Relaxed surfaces of LaPdSb (P63mc)

Miller indices refer to the conventional cell with roughly a = 4.6 Å, c = 8.1 Å. A slab's termination, or an adsorbate's site, needn't be the most stable one. Unless it was free, the lattice is the bulk crystal's, which may come from another functional.

A (10-12) slab (10 La, 10 Pd and 10 Sb atoms), relaxed in r2SCAN with the first 8 atoms held:
30
Lattice="4.6247 0 0 0 11.5118 0 0 0 28.2546" pbc="T T F"
Pd 2.312 11.427 11.805
Sb 2.312 9.414 13.573
Pd 0 3.813 13.723
La 0 0.36 14.096
La 2.312 6.116 14.096
Sb 2.312 2.729 14.532
Pd 0 8.64 14.682
Sb 0 6.627 16.45
Sb 2.312 3.652 7.872
La 2.312 0.356 8.366
La 0 5.952 8.376
Sb 2.312 8.368 8.576
Pd 0 9.874 8.796
Pd 0 2.603 8.928
Sb 0 0.54 10.621
Pd 2.312 6.567 10.679
La 2.312 3.13 11.153
La 0 8.762 11.326
Sb 0 5.515 11.664
Pd 2.312 0.902 16.499
La 0 3.432 16.868
La 2.312 9.095 17.014
Sb 0 0.124 17.57
Pd 2.312 5.72 17.585
Pd 0 9.603 19.306
Pd 0 2.298 19.391
Sb 2.312 3.808 19.608
La 2.312 0.305 19.843
La 0 6.207 19.808
Sb 2.312 8.486 20.272

A (10-12) slab (20 La, 20 Pd and 20 Sb atoms), relaxed in r2SCAN with the first 24 atoms held:
60
Lattice="4.6247 0 0 0 23.0237 0 0 0 30.0226" pbc="T T F"
Sb 2.312 9.414 12.465
Sb 2.312 20.926 12.465
Pd 0 3.813 12.614
Pd 0 15.325 12.614
La 0 0.36 12.987
La 2.312 6.116 12.987
La 0 11.872 12.987
La 2.312 17.628 12.987
Sb 2.312 2.729 13.423
Sb 2.312 14.241 13.423
Pd 0 8.64 13.573
Pd 0 20.152 13.573
Sb 0 6.627 15.341
Sb 0 18.139 15.341
Pd 2.312 1.026 15.491
Pd 2.312 12.538 15.491
La 0 3.329 15.864
La 2.312 9.085 15.864
La 0 14.841 15.864
La 2.312 20.597 15.864
Sb 0 11.454 16.3
Sb 0 22.966 16.3
Pd 2.312 5.853 16.45
Pd 2.312 17.365 16.45
Pd 0 3.344 8.842
Sb 0 0.632 9.426
Sb 0 12.384 9.635
La 0 9.147 10.134
La 2.312 14.624 10.176
La 0 20.508 10.202
La 2.312 2.996 10.257
Sb 0 5.639 10.319
Pd 2.312 18.337 10.323
Sb 0 17.014 10.359
Pd 2.312 7.161 10.485
Pd 2.312 11.357 10.675
Pd 2.312 22.86 10.651
Sb 2.312 15.37 18.222
Sb 2.312 3.897 18.269
Pd 0 21.16 18.283
Pd 0 9.81 18.444
La 2.312 0.682 18.642
La 0 6.301 18.744
La 2.312 12.136 18.772
La 0 17.853 18.752
Sb 2.312 8.699 19.148
Pd 0 2.965 19.365
Pd 0 14.586 19.39
Sb 2.312 20.4 19.357
Pd 2.312 18.381 21.106
Pd 2.312 7.04 21.213
Sb 0 12.478 21.17
Pd 2.312 22.589 21.17
Sb 0 1.082 21.399
La 0 9.142 21.43
La 2.312 14.986 21.545
La 2.312 3.514 21.595
La 0 20.587 21.619
Sb 0 5.819 22.029
Sb 0 17.229 22.006

A (11-24) slab (14 La, 14 Pd and 14 Sb atoms), relaxed in r2SCAN with the first 18 atoms held:
42
Lattice="8.0102 0 0 0 12.4061 0 0 0 25.0466" pbc="T T F"
Sb 2.67 0.64 10.902
La 4.005 3.782 10.948
Sb 5.34 6.843 10.902
La 4.005 9.985 10.948
Pd 5.34 0.783 11.062
Pd 2.67 6.986 11.062
Sb 1.335 5.119 12.443
Sb 6.675 11.322 12.443
La 0 2.058 12.489
La 0 8.261 12.489
Pd 6.675 5.262 12.603
Pd 1.335 11.465 12.603
La 4.005 0.334 14.031
Sb 5.34 3.395 13.984
La 4.005 6.537 14.031
Sb 2.67 9.598 13.984
Pd 2.67 3.538 14.145
Pd 5.34 9.741 14.145
Sb 2.836 4.292 7.716
Sb 5.174 10.495 7.716
La 4.166 1.272 8.035
La 3.844 7.475 8.035
Pd 5.348 4.791 8.854
Pd 2.663 10.994 8.854
Sb 6.814 2.452 9.311
Sb 1.196 8.655 9.311
Pd 1.527 2.535 9.407
La 0.26 5.482 9.397
Pd 6.483 8.738 9.407
La 7.751 11.685 9.397
La 8 4.95 15.525
La 0.01 11.153 15.525
Sb 1.133 1.821 15.629
Sb 6.878 8.024 15.629
Pd 6.466 1.804 15.752
Pd 1.544 8.007 15.752
Pd 2.847 0.144 16.712
Pd 5.163 6.347 16.712
La 3.899 2.97 16.923
La 4.111 9.173 16.923
Sb 2.598 5.948 17.158
Sb 5.412 12.151 17.158

A (10-13) slab (20 La, 20 Pd and 20 Sb atoms), relaxed in r2SCAN with the first 20 atoms held:
60
Lattice="9.2494 0 0 2.3124 14.5852 0 0 0 27.0551" pbc="T T F"
Pd 2.312 4.699 12.361
Pd 6.937 4.699 12.361
La 2.312 7.983 12.424
La 6.937 7.983 12.424
Pd 2.312 11.441 12.739
Pd 6.937 11.441 12.739
Sb 4.625 10.22 13.319
Sb 9.249 10.22 13.319
La 4.625 13.626 13.559
La 9.249 13.626 13.559
Sb 2.312 2.377 13.697
Sb 6.937 2.377 13.697
Pd 4.625 1.399 14.631
Pd 9.249 1.399 14.631
La 4.625 4.684 14.694
La 9.249 4.684 14.694
Pd 4.625 8.142 15.01
Pd 9.249 8.142 15.01
Sb 2.312 6.92 15.589
Sb 6.937 6.92 15.589
La 9.252 0.446 8.126
Sb 2.366 2.391 8.68
Sb 6.881 2.38 8.683
Pd 2.31 11.756 8.942
Sb 2.31 9.03 9.028
La 2.295 5.792 9.077
La 6.956 5.768 9.084
Pd 9.248 3.737 9.178
Pd 4.623 3.935 9.179
Sb 6.937 9 9.151
Pd 4.581 7.92 10.071
Pd 9.29 7.913 10.078
La 4.757 11.112 10.218
La 9.114 11.115 10.219
Pd 2.258 0.174 10.365
Pd 6.989 0.168 10.368
Sb 2.313 13.454 10.982
Sb 6.935 13.507 10.959
La 4.624 2.135 11.307
La 9.25 2.184 11.44
Sb 4.622 5.597 11.381
Sb 9.252 5.573 11.366
La 6.937 10.548 15.606
La 2.311 10.393 15.935
Sb 2.311 13.67 16.096
Sb 6.936 13.831 16.221
La 2.273 1.498 16.906
La 6.975 1.5 16.904
Pd 4.689 12.528 16.871
Pd 9.183 12.532 16.871
Pd 6.931 4.84 17.251
Pd 2.319 4.853 17.262
Pd 6.933 8.77 17.708
Sb 4.623 3.51 17.843
Sb 9.251 3.552 17.876
La 4.6 6.84 17.946
La 9.278 6.862 17.943
Sb 4.577 10.126 18.269
Sb 9.289 10.136 18.271
La 6.929 11.999 18.946

A (20-23) slab (14 La, 14 Pd and 14 Sb atoms), relaxed in r2SCAN with the first 18 atoms held:
42
Lattice="4.6247 0 0 2.3124 20.4402 0 0 0 26.3139" pbc="T T F"
La 2.312 0.986 11.105
Pd 2.312 19.093 11.06
Pd 4.625 3.566 11.33
Sb 4.625 13.22 11.744
La 2.312 15.727 11.915
Sb 4.625 18.134 12.014
Pd 2.312 7.695 12.68
La 4.625 10.028 12.725
Pd 2.312 12.609 12.95
Sb 4.625 1.823 13.364
La 2.312 4.33 13.535
Sb 4.625 6.737 13.634
Pd 4.625 16.738 14.3
La 2.312 19.071 14.345
Pd 2.312 1.212 14.57
Sb 2.312 10.866 14.984
La 4.625 13.373 15.155
Sb 2.312 15.779 15.254
Pd 2.312 1.032 8.234
La 4.625 3.023 8.207
Sb 2.312 15.682 8.475
Sb 2.312 20.266 8.605
La 4.625 17.925 8.771
Pd 2.312 6.726 8.895
La 2.312 12.617 9.484
Pd 4.625 14.857 9.671
Sb 2.312 4.264 10.016
Sb 2.312 9.201 10.088
Pd 4.625 10.667 10.076
La 4.625 6.809 10.493
Pd 4.625 5.26 15.842
Pd 4.625 10.299 16.104
La 2.312 7.591 16.198
La 4.625 2.048 16.743
Sb 2.312 4.25 16.795
Sb 4.625 20.083 16.873
Pd 2.312 18.893 17.153
Pd 2.312 14.466 17.525
La 4.625 16.644 17.485
Sb 4.625 8.737 18.271
La 2.312 11.101 18.348
Sb 4.625 13.449 18.501
